Relaxed structures from a DFT study of CH3CH(CH3)NCHCNC(CH2)CH3 adsorbed on Si-terminated NiSi2(111)

They can include metastable forms and reference structures, such as a clean host or a free molecule. Learned potentials proposed many of the starting structures, and made any amorphous part.

A slab (C8H13N2Ni48Si96), relaxed in rev-vdW-DF2 with the first 72 atoms held:
167
Lattice="13.3188 0 0 -6.6594 11.5344 0 0 0 27.5" pbc="T T F"
Si 2.22 0 6
Si 8.879 0 6
Si -1.11 1.922 6
Si 5.549 1.922 6
Si 2.22 3.845 6
Si 8.879 3.845 6
Si -1.11 5.767 6
Si 5.55 5.767 6
Si -4.44 7.69 6
Si 2.22 7.69 6
Si -1.11 9.612 6
Si 5.55 9.612 6
Ni 4.44 0 6.785
Ni 11.099 0 6.785
Ni 1.11 1.922 6.785
Ni 7.769 1.922 6.785
Ni -2.22 3.845 6.785
Ni 4.44 3.845 6.785
Ni 1.11 5.767 6.785
Ni 7.769 5.767 6.785
Ni -2.22 7.69 6.785
Ni 4.44 7.69 6.785
Ni -5.549 9.612 6.785
Ni 1.11 9.612 6.785
Si 0 0 7.57
Si 6.659 0 7.57
Si 3.33 1.922 7.57
Si 9.989 1.922 7.57
Si 0 3.845 7.57
Si 6.659 3.845 7.57
Si -3.33 5.767 7.57
Si 3.33 5.767 7.57
Si 0 7.69 7.57
Si 6.659 7.69 7.57
Si -3.33 9.612 7.57
Si 3.33 9.612 7.57
Si 4.44 0 9.139
Si 11.099 0 9.139
Si 1.11 1.922 9.139
Si 7.769 1.922 9.139
Si -2.22 3.845 9.139
Si 4.44 3.845 9.139
Si 1.11 5.767 9.139
Si 7.769 5.767 9.139
Si -2.22 7.69 9.139
Si 4.44 7.69 9.139
Si -5.549 9.612 9.139
Si 1.11 9.612 9.139
Ni 0 0 9.924
Ni 6.659 0 9.924
Ni 3.33 1.922 9.924
Ni 9.989 1.922 9.924
Ni 0 3.845 9.924
Ni 6.659 3.845 9.924
Ni -3.33 5.767 9.924
Ni 3.33 5.767 9.924
Ni 0 7.69 9.924
Ni 6.659 7.69 9.924
Ni -3.33 9.612 9.924
Ni 3.33 9.612 9.924
Si 2.22 0 10.709
Si 8.879 0 10.709
Si -1.11 1.922 10.709
Si 5.549 1.922 10.709
Si 2.22 3.845 10.709
Si 8.879 3.845 10.709
Si -1.11 5.767 10.709
Si 5.55 5.767 10.709
Si -4.44 7.69 10.709
Si 2.22 7.69 10.709
Si -1.11 9.612 10.709
Si 5.55 9.612 10.709
Si 0.003 0.005 12.269
Si 6.665 0.004 12.284
Si 3.343 1.931 12.284
Si 9.992 1.93 12.281
Si 0.014 3.853 12.276
Si 6.663 3.86 12.275
Si -3.32 5.774 12.278
Si 3.326 5.783 12.274
Si 0.008 7.698 12.271
Si 6.666 7.693 12.268
Si -3.332 9.608 12.276
Si 3.33 9.627 12.285
Ni 8.876 0.015 13.094
Ni -1.101 1.929 13.061
Ni 5.574 1.937 13.085
Ni 2.231 3.856 13.076
Ni 8.882 3.854 13.059
Ni -1.093 5.774 13.057
Ni 5.541 5.783 13.051
Ni 2.218 7.706 13.082
Ni 8.875 7.683 13.075
Ni -1.114 9.603 13.058
Ni 5.563 9.608 13.055
Ni -4.447 11.533 13.051
Si 1.119 1.924 13.847
Si -2.212 3.854 13.82
Si -2.223 11.532 13.804
Si 4.453 11.529 13.821
Si 7.79 1.939 13.889
Si 4.447 3.855 13.861
Si 1.116 5.775 13.865
Si 7.757 5.761 13.858
Si -2.222 7.679 13.856
Si 4.437 7.697 13.858
Si -5.546 9.606 13.856
Si 1.096 9.622 13.87
Si -1.082 1.922 15.442
Si 8.889 3.874 15.432
Si -1.09 5.773 15.436
Si 5.513 5.803 15.421
Si -1.134 9.58 15.442
Si 5.568 9.588 15.433
Si -4.45 11.526 15.426
Si 5.578 1.94 15.453
Si 2.233 3.847 15.46
Si 2.211 7.716 15.466
Si 8.872 7.661 15.459
Si 2.256 11.531 15.491
Ni 4.432 -0.001 16.081
Ni -2.207 3.857 16.104
Ni 4.485 11.5 16.102
Ni 1.119 1.922 16.162
Ni 7.853 1.945 16.215
Ni 4.459 3.839 16.184
Ni 7.722 5.736 16.172
Ni 1.126 5.776 16.178
Ni -2.226 7.665 16.172
Ni 4.425 7.704 16.177
Ni -5.536 9.592 16.168
Ni 1.082 9.641 16.184
Si 6.635 0.043 16.844
Si 3.336 1.905 16.894
Si 10.092 1.893 16.878
Si -0.004 3.848 16.899
Si 6.634 3.82 16.947
Si 9.97 5.741 16.905
Si 3.347 5.762 16.914
Si -0.002 7.702 16.919
Si 6.655 7.675 16.911
Si -3.313 9.621 16.895
Si 3.329 9.628 16.931
Si -6.646 11.521 16.895
C 7.53 2.7 18.262
N 6.487 0.494 18.602
C 10.158 1.84 18.806
H -1.238 10.283 18.901
C 6.99 1.643 19.041
N 8.403 3.546 19.014
H 9.582 0.947 19.095
H 11.205 1.702 19.114
C 9.589 3.125 19.313
C -0.801 11.066 19.548
H -1.906 4.215 19.557
H 3.99 0.633 19.667
H 1.052 9.957 19.809
H 7.048 1.771 20.132
C 10.484 4.014 20.118
C 4.726 0.173 20.343
H 9.982 4.961 20.349
C 0.268 10.417 20.428
H -2.445 10.94 20.942
H 5.099 0.945 21.032
H -0.187 9.633 21.05
H 10.78 3.51 21.053
H 0.734 11.155 21.1

A slab (C8H13N2Ni48Si96), relaxed in rev-vdW-DF2 with the first 72 atoms held:
167
Lattice="13.3188 0 0 -6.6594 11.5344 0 0 0 27.5" pbc="T T F"
Si 2.22 0 6
Si 8.879 0 6
Si -1.11 1.922 6
Si 5.549 1.922 6
Si 2.22 3.845 6
Si 8.879 3.845 6
Si -1.11 5.767 6
Si 5.55 5.767 6
Si -4.44 7.69 6
Si 2.22 7.69 6
Si -1.11 9.612 6
Si 5.55 9.612 6
Ni 4.44 0 6.785
Ni 11.099 0 6.785
Ni 1.11 1.922 6.785
Ni 7.769 1.922 6.785
Ni -2.22 3.845 6.785
Ni 4.44 3.845 6.785
Ni 1.11 5.767 6.785
Ni 7.769 5.767 6.785
Ni -2.22 7.69 6.785
Ni 4.44 7.69 6.785
Ni -5.549 9.612 6.785
Ni 1.11 9.612 6.785
Si 0 0 7.57
Si 6.659 0 7.57
Si 3.33 1.922 7.57
Si 9.989 1.922 7.57
Si 0 3.845 7.57
Si 6.659 3.845 7.57
Si -3.33 5.767 7.57
Si 3.33 5.767 7.57
Si 0 7.69 7.57
Si 6.659 7.69 7.57
Si -3.33 9.612 7.57
Si 3.33 9.612 7.57
Si 4.44 0 9.139
Si 11.099 0 9.139
Si 1.11 1.922 9.139
Si 7.769 1.922 9.139
Si -2.22 3.845 9.139
Si 4.44 3.845 9.139
Si 1.11 5.767 9.139
Si 7.769 5.767 9.139
Si -2.22 7.69 9.139
Si 4.44 7.69 9.139
Si -5.549 9.612 9.139
Si 1.11 9.612 9.139
Ni 0 0 9.924
Ni 6.659 0 9.924
Ni 3.33 1.922 9.924
Ni 9.989 1.922 9.924
Ni 0 3.845 9.924
Ni 6.659 3.845 9.924
Ni -3.33 5.767 9.924
Ni 3.33 5.767 9.924
Ni 0 7.69 9.924
Ni 6.659 7.69 9.924
Ni -3.33 9.612 9.924
Ni 3.33 9.612 9.924
Si 2.22 0 10.709
Si 8.879 0 10.709
Si -1.11 1.922 10.709
Si 5.549 1.922 10.709
Si 2.22 3.845 10.709
Si 8.879 3.845 10.709
Si -1.11 5.767 10.709
Si 5.55 5.767 10.709
Si -4.44 7.69 10.709
Si 2.22 7.69 10.709
Si -1.11 9.612 10.709
Si 5.55 9.612 10.709
Si 6.657 0.025 12.275
Si 3.333 1.933 12.275
Si 9.991 1.939 12.273
Si 0 3.848 12.287
Si 6.669 3.854 12.278
Si -3.321 5.777 12.279
Si 3.348 5.778 12.277
Si -0.009 7.697 12.28
Si 6.692 7.695 12.287
Si -3.338 9.619 12.263
Si 3.342 9.622 12.281
Si 6.655 11.527 12.284
Ni 8.884 0.023 13.045
Ni 2.222 7.694 13.047
Ni -1.131 9.629 13.026
Ni 2.22 0 13.05
Ni 5.545 1.938 13.082
Ni 12.2 1.919 13.064
Ni 2.231 3.858 13.061
Ni 8.885 3.857 13.075
Ni -1.113 5.77 13.077
Ni 5.571 5.775 13.061
Ni -4.397 7.695 13.113
Ni 5.555 9.593 13.079
Si 4.428 0.003 13.849
Si 1.109 1.919 13.806
Si 1.107 5.772 13.835
Si 1.099 9.628 13.758
Si 7.769 1.935 13.858
Si -2.218 3.844 13.862
Si 4.446 3.861 13.874
Si 7.781 5.776 13.874
Si -2.18 7.704 13.93
Si 4.435 7.677 13.873
Si -5.544 9.607 13.869
Si 4.436 11.516 13.859
Si 8.882 0.054 15.433
Si 12.18 1.87 15.446
Si 2.237 3.85 15.423
Si 5.592 5.789 15.443
Si 2.215 7.722 15.4
Si -1.132 9.665 15.398
Si -4.454 11.523 15.428
Si 5.527 1.951 15.467
Si 8.887 3.86 15.461
Si -1.143 5.774 15.469
Si -4.377 7.692 15.51
Si 5.561 9.58 15.484
Ni 1.094 9.675 16.004
Ni 1.106 1.911 16.085
Ni 1.063 5.789 16.127
Ni 4.411 0.023 16.161
Ni 7.754 1.956 16.169
Ni 11.1 3.819 16.163
Ni 4.423 3.888 16.208
Ni 7.804 5.79 16.186
Ni 4.379 7.66 16.195
Ni -5.532 9.597 16.179
Ni 4.437 11.5 16.17
Ni -2.115 7.717 16.286
Si 0.015 3.812 16.792
Si 0.005 0.003 16.92
Si 6.645 0.004 16.878
Si 3.299 1.936 16.916
Si 9.989 1.902 16.935
Si 6.652 3.873 16.906
Si 6.625 7.69 16.947
Si -3.311 9.627 16.921
Si 3.268 9.638 16.928
Si 3.261 5.747 16.967
Si -3.291 5.762 16.967
Si 0.191 7.835 17.017
C 1.578 5.996 18.089
N 1.46 7.415 18.421
N 0.313 4 18.573
C 2.642 9.519 18.827
H 1.735 10.134 18.844
H -0.613 2.188 18.904
C 0.908 5.122 18.977
C 2.449 8.079 19.007
C -0.2 2.995 19.535
H 3.404 9.918 19.508
H 4.487 7.683 19.557
H 1.725 2.003 19.723
H -2.124 3.989 19.728
H 3.403 6.28 19.794
C 3.471 7.373 19.847
H 0.824 5.396 20.038
C 0.937 2.413 20.372
C -1.338 3.573 20.375
H 3.319 7.691 20.894
H 0.556 1.604 21.011
H 11.538 2.779 20.994
H 1.383 3.181 21.023
H -0.981 4.366 21.051

A slab (C8H13N2Ni48Si96), relaxed in rev-vdW-DF2 with the first 72 atoms held:
167
Lattice="13.3188 0 0 -6.6594 11.5344 0 0 0 27.5" pbc="T T F"
Si 2.22 0 6
Si 8.879 0 6
Si -1.11 1.922 6
Si 5.549 1.922 6
Si 2.22 3.845 6
Si 8.879 3.845 6
Si -1.11 5.767 6
Si 5.55 5.767 6
Si -4.44 7.69 6
Si 2.22 7.69 6
Si -1.11 9.612 6
Si 5.55 9.612 6
Ni 4.44 0 6.785
Ni 11.099 0 6.785
Ni 1.11 1.922 6.785
Ni 7.769 1.922 6.785
Ni -2.22 3.845 6.785
Ni 4.44 3.845 6.785
Ni 1.11 5.767 6.785
Ni 7.769 5.767 6.785
Ni -2.22 7.69 6.785
Ni 4.44 7.69 6.785
Ni -5.549 9.612 6.785
Ni 1.11 9.612 6.785
Si 0 0 7.57
Si 6.659 0 7.57
Si 3.33 1.922 7.57
Si 9.989 1.922 7.57
Si 0 3.845 7.57
Si 6.659 3.845 7.57
Si -3.33 5.767 7.57
Si 3.33 5.767 7.57
Si 0 7.69 7.57
Si 6.659 7.69 7.57
Si -3.33 9.612 7.57
Si 3.33 9.612 7.57
Si 4.44 0 9.139
Si 11.099 0 9.139
Si 1.11 1.922 9.139
Si 7.769 1.922 9.139
Si -2.22 3.845 9.139
Si 4.44 3.845 9.139
Si 1.11 5.767 9.139
Si 7.769 5.767 9.139
Si -2.22 7.69 9.139
Si 4.44 7.69 9.139
Si -5.549 9.612 9.139
Si 1.11 9.612 9.139
Ni 0 0 9.924
Ni 6.659 0 9.924
Ni 3.33 1.922 9.924
Ni 9.989 1.922 9.924
Ni 0 3.845 9.924
Ni 6.659 3.845 9.924
Ni -3.33 5.767 9.924
Ni 3.33 5.767 9.924
Ni 0 7.69 9.924
Ni 6.659 7.69 9.924
Ni -3.33 9.612 9.924
Ni 3.33 9.612 9.924
Si 2.22 0 10.709
Si 8.879 0 10.709
Si -1.11 1.922 10.709
Si 5.549 1.922 10.709
Si 2.22 3.845 10.709
Si 8.879 3.845 10.709
Si -1.11 5.767 10.709
Si 5.55 5.767 10.709
Si -4.44 7.69 10.709
Si 2.22 7.69 10.709
Si -1.11 9.612 10.709
Si 5.55 9.612 10.709
Si 0.006 0.011 12.271
Si 6.664 0.004 12.267
Si 3.329 1.941 12.286
Si 9.989 1.921 12.276
Si 0.006 3.85 12.286
Si 6.664 3.849 12.27
Si -3.313 5.774 12.287
Si 3.332 5.772 12.281
Si 0 7.701 12.277
Si 6.674 7.697 12.274
Si -3.336 9.632 12.275
Si 3.336 9.616 12.277
Ni -1.121 9.629 13.048
Ni 2.213 0.024 13.085
Ni 5.562 1.919 13.054
Ni 12.205 1.916 13.058
Ni 8.877 3.843 13.055
Ni 2.215 3.862 13.096
Ni -1.084 5.778 13.095
Ni 5.559 5.772 13.059
Ni -4.427 7.701 13.072
Ni 2.218 7.692 13.06
Ni 5.565 9.618 13.05
Ni 2.218 11.53 13.067
Si -2.219 3.841 13.828
Si 4.449 3.839 13.824
Si 7.779 5.769 13.845
Si 4.445 7.696 13.814
Si 1.098 9.607 13.845
Si 4.44 11.526 13.849
Si 4.434 0.01 13.856
Si 1.092 1.941 13.889
Si 7.773 1.917 13.851
Si 1.127 5.778 13.91
Si -2.211 7.697 13.861
Si -5.545 9.621 13.857
Si 5.565 1.9 15.431
Si 12.189 1.901 15.446
Si 8.874 3.838 15.43
Si 5.577 5.764 15.439
Si 2.224 7.712 15.43
Si 5.567 9.612 15.425
Si -1.152 9.653 15.415
Si 2.211 11.508 15.446
Si 2.207 0.037 15.468
Si 2.244 3.846 15.504
Si -1.075 5.772 15.474
Si -4.425 7.693 15.453
Ni 4.482 3.81 16.104
Ni 11.095 3.843 16.115
Ni 4.448 7.699 16.095
Ni 4.42 0.018 16.175
Ni 7.779 1.903 16.16
Ni 1.075 1.967 16.211
Ni 1.186 5.782 16.248
Ni 7.779 5.769 16.159
Ni -2.198 7.684 16.182
Ni -5.532 9.618 16.165
Ni 1.062 9.588 16.152
Ni 4.435 11.51 16.159
Si 3.325 1.942 16.936
Si 9.995 1.919 16.88
Si 6.672 3.832 16.895
Si 3.436 5.735 16.881
Si -3.326 5.76 16.887
Si -0.024 7.687 16.931
Si 6.653 7.693 16.892
Si -3.314 9.607 16.911
Si 3.307 9.587 16.894
Si -0.006 11.521 16.905
Si 6.658 11.531 16.892
Si -0.049 3.895 16.973
C 0.911 6.618 18.249
H 12.038 1.838 18.825
N -0.158 4.434 18.75
C 3.517 5.711 18.811
N 1.812 7.474 18.959
H 2.922 4.837 19.122
C 0.38 5.606 19.084
H 4.562 5.556 19.118
H 10.434 3.837 19.287
C 2.982 7.024 19.282
H 4.841 8.061 19.507
H 0.352 1.856 19.551
C -0.689 2.178 19.69
C -0.794 3.682 19.879
C -2.232 4.142 20.116
C 3.9 7.91 20.064
H -2.287 5.237 20.214
H 0.478 5.787 20.166
H 3.428 8.881 20.259
H 12.222 1.672 20.578
H -0.196 3.955 20.768
H 10.704 3.689 21.043
H 4.168 7.427 21.018

A slab (C8H13N2Ni48Si96), relaxed in rev-vdW-DF2 with the first 72 atoms held:
167
Lattice="13.3188 0 0 -6.6594 11.5344 0 0 0 27.5" pbc="T T F"
Si 2.22 0 6
Si 8.879 0 6
Si -1.11 1.922 6
Si 5.549 1.922 6
Si 2.22 3.845 6
Si 8.879 3.845 6
Si -1.11 5.767 6
Si 5.55 5.767 6
Si -4.44 7.69 6
Si 2.22 7.69 6
Si -1.11 9.612 6
Si 5.55 9.612 6
Ni 4.44 0 6.785
Ni 11.099 0 6.785
Ni 1.11 1.922 6.785
Ni 7.769 1.922 6.785
Ni -2.22 3.845 6.785
Ni 4.44 3.845 6.785
Ni 1.11 5.767 6.785
Ni 7.769 5.767 6.785
Ni -2.22 7.69 6.785
Ni 4.44 7.69 6.785
Ni -5.549 9.612 6.785
Ni 1.11 9.612 6.785
Si 0 0 7.57
Si 6.659 0 7.57
Si 3.33 1.922 7.57
Si 9.989 1.922 7.57
Si 0 3.845 7.57
Si 6.659 3.845 7.57
Si -3.33 5.767 7.57
Si 3.33 5.767 7.57
Si 0 7.69 7.57
Si 6.659 7.69 7.57
Si -3.33 9.612 7.57
Si 3.33 9.612 7.57
Si 4.44 0 9.139
Si 11.099 0 9.139
Si 1.11 1.922 9.139
Si 7.769 1.922 9.139
Si -2.22 3.845 9.139
Si 4.44 3.845 9.139
Si 1.11 5.767 9.139
Si 7.769 5.767 9.139
Si -2.22 7.69 9.139
Si 4.44 7.69 9.139
Si -5.549 9.612 9.139
Si 1.11 9.612 9.139
Ni 0 0 9.924
Ni 6.659 0 9.924
Ni 3.33 1.922 9.924
Ni 9.989 1.922 9.924
Ni 0 3.845 9.924
Ni 6.659 3.845 9.924
Ni -3.33 5.767 9.924
Ni 3.33 5.767 9.924
Ni 0 7.69 9.924
Ni 6.659 7.69 9.924
Ni -3.33 9.612 9.924
Ni 3.33 9.612 9.924
Si 2.22 0 10.709
Si 8.879 0 10.709
Si -1.11 1.922 10.709
Si 5.549 1.922 10.709
Si 2.22 3.845 10.709
Si 8.879 3.845 10.709
Si -1.11 5.767 10.709
Si 5.55 5.767 10.709
Si -4.44 7.69 10.709
Si 2.22 7.69 10.709
Si -1.11 9.612 10.709
Si 5.55 9.612 10.709
Si -0.004 0.01 12.279
Si 6.669 0.01 12.27
Si 3.338 1.942 12.281
Si 9.988 1.933 12.277
Si -0.01 3.874 12.293
Si 6.676 3.871 12.274
Si -3.324 5.781 12.28
Si 3.334 5.775 12.286
Si 0.015 7.693 12.274
Si 6.658 7.695 12.279
Si -3.317 9.598 12.275
Si 3.331 9.622 12.275
Ni 5.571 1.951 13.032
Ni -1.09 9.605 13.039
Ni -4.427 11.525 13.032
Ni 8.873 0.003 13.067
Ni 12.198 1.937 13.065
Ni 2.214 3.857 13.084
Ni 8.892 3.856 13.071
Ni -1.121 5.804 13.096
Ni 5.553 5.776 13.079
Ni 2.232 7.698 13.07
Ni 8.874 7.687 13.067
Ni 5.548 9.622 13.063
Si 4.463 0.005 13.76
Si 1.107 1.914 13.765
Si 7.77 9.606 13.833
Si 11.086 0.004 13.853
Si 7.78 1.935 13.855
Si 4.441 3.847 13.86
Si -2.215 3.865 13.87
Si 1.102 5.784 13.87
Si 7.773 5.768 13.873
Si -2.238 7.725 13.916
Si 4.442 7.695 13.864
Si 1.111 9.608 13.863
Si 8.871 0.016 15.45
Si 5.604 1.956 15.411
Si -1.069 9.621 15.428
Si 5.545 9.624 15.44
Si -4.413 11.521 15.394
Si -1.12 1.941 15.464
Si 2.209 3.857 15.498
Si 8.907 3.869 15.457
Si 5.546 5.77 15.465
Si -1.143 5.851 15.508
Si 2.223 7.688 15.456
Si 8.865 7.687 15.471
Ni 4.513 0.03 16.005
Ni 1.117 1.882 16.015
Ni -5.549 9.616 16.119
Ni 11.077 0.016 16.16
Ni 7.798 1.95 16.173
Ni 4.428 3.833 16.169
Ni -2.195 3.889 16.174
Ni 1.089 5.793 16.176
Ni 7.766 5.754 16.183
Ni 4.446 7.696 16.176
Ni 1.13 9.611 16.179
Ni -2.271 7.804 16.254
Si 3.34 1.841 16.832
Si 6.65 0.018 16.895
Si 10.008 1.96 16.915
Si 0.051 3.81 16.926
Si 6.64 3.842 16.902
Si 3.322 5.766 16.92
Si -0.023 7.718 16.948
Si 6.675 7.71 16.911
Si 3.338 9.625 16.883
Si 6.652 11.525 16.87
Si -3.325 5.803 16.96
Si -3.345 9.848 16.994
C 2.722 1.426 18.573
N -3.733 10.434 18.664
H -0.147 2.259 18.803
C 0.231 3.296 18.795
H -3.819 8.394 19.024
C 2.725 0.159 19.164
H -0.476 3.936 19.347
N 2.544 2.537 19.378
C 1.584 3.392 19.442
C -3.855 9.31 19.645
H 1.587 5.519 19.701
H 7.291 9.402 19.663
H -1.715 9.211 20.015
H 2.5 0.175 20.236
C 1.799 4.613 20.294
C -5.197 9.312 20.378
C -2.653 9.281 20.587
H 2.828 4.652 20.667
H 8.006 8.365 20.925
H 1.095 4.615 21.142
H -5.271 10.129 21.11
H -2.613 10.19 21.207
H -2.719 8.412 21.258
